Relaxed point defects in Zr3NbC4 (R-3m)

Each is one defect in a periodic cell, named by the atoms that it adds and removes. Nearby atoms may have rearranged, and its site needn't be the most stable one. Unless it was free, the lattice is the bulk crystal's, which may come from another functional.

One interstitial N atom (C32NNb8Zr24), relaxed in r2SCAN with the lattice free:
65
Lattice="-13.1429 0 0 19.7144 5.7374 0.0388 -39.4287 -9.6355 -10.8642" pbc="T T T"
Zr -49.296 -9.578 -10.858
Zr -45.987 -9.578 -10.858
Zr -23.02 -3.886 -10.808
Zr -19.691 -3.886 -10.808
Zr -41.07 -6.541 -10.692
C -36.144 -7.682 -9.488
C -32.852 -7.682 -9.488
C -34.498 -4.803 -9.498
C -31.231 -4.805 -9.473
C -24.623 -4.805 -9.473
C -42.721 -7.661 -9.447
C -39.419 -7.661 -9.447
C -27.927 -4.731 -9.405
Zr -36.144 -5.775 -8.105
Zr -32.853 -5.775 -8.105
Zr -29.582 -5.754 -8.072
Zr -26.272 -5.754 -8.072
Zr -24.629 -2.895 -8.084
Zr -21.355 -2.898 -8.081
Zr -18.082 -2.895 -8.084
Zr -14.784 -2.872 -8.08
C -29.577 -3.852 -6.699
C -26.276 -3.852 -6.699
C -22.989 -3.861 -6.705
C -19.721 -3.861 -6.705
C -18.07 -0.988 -6.687
C -14.784 -0.981 -6.693
C -11.497 -0.988 -6.687
C -8.213 -0.992 -6.674
Nb -21.355 -4.809 -5.494
Nb -27.927 -4.808 -5.44
Nb -16.456 -1.955 -5.446
Nb -13.112 -1.955 -5.446
Nb -19.722 -1.939 -5.435
Nb -9.846 -1.939 -5.435
Nb -11.523 0.902 -5.399
Nb -4.902 0.902 -5.399
C -14.784 -2.999 -4.237
C -24.622 -2.902 -4.17
C -18.089 -2.902 -4.17
C -13.117 -0.047 -4.206
C -9.862 -0.028 -4.151
C -6.564 -0.028 -4.151
C -3.308 -0.047 -4.206
C -21.355 -2.897 -4.142
Zr -14.784 -1.145 -2.936
Zr -18.077 -0.98 -2.753
Zr -11.491 -0.98 -2.753
Zr -3.297 1.909 -2.779
Zr 0.015 1.909 -2.779
Zr -8.213 -0.951 -2.748
Zr -6.557 1.887 -2.747
Zr 3.275 1.887 -2.747
C -1.641 0.469 -1.735
C -8.213 0.966 -1.386
C -4.883 0.959 -1.386
C 1.6 0.959 -1.386
C 3.26 3.769 -1.386
C 6.601 3.769 -1.386
C 0.012 3.881 -1.351
C 9.848 3.881 -1.351
N -1.641 1.474 -1.006
Zr 1.647 2.91 0.012
Zr 4.93 2.888 -0.006
Zr 8.214 2.91 0.012
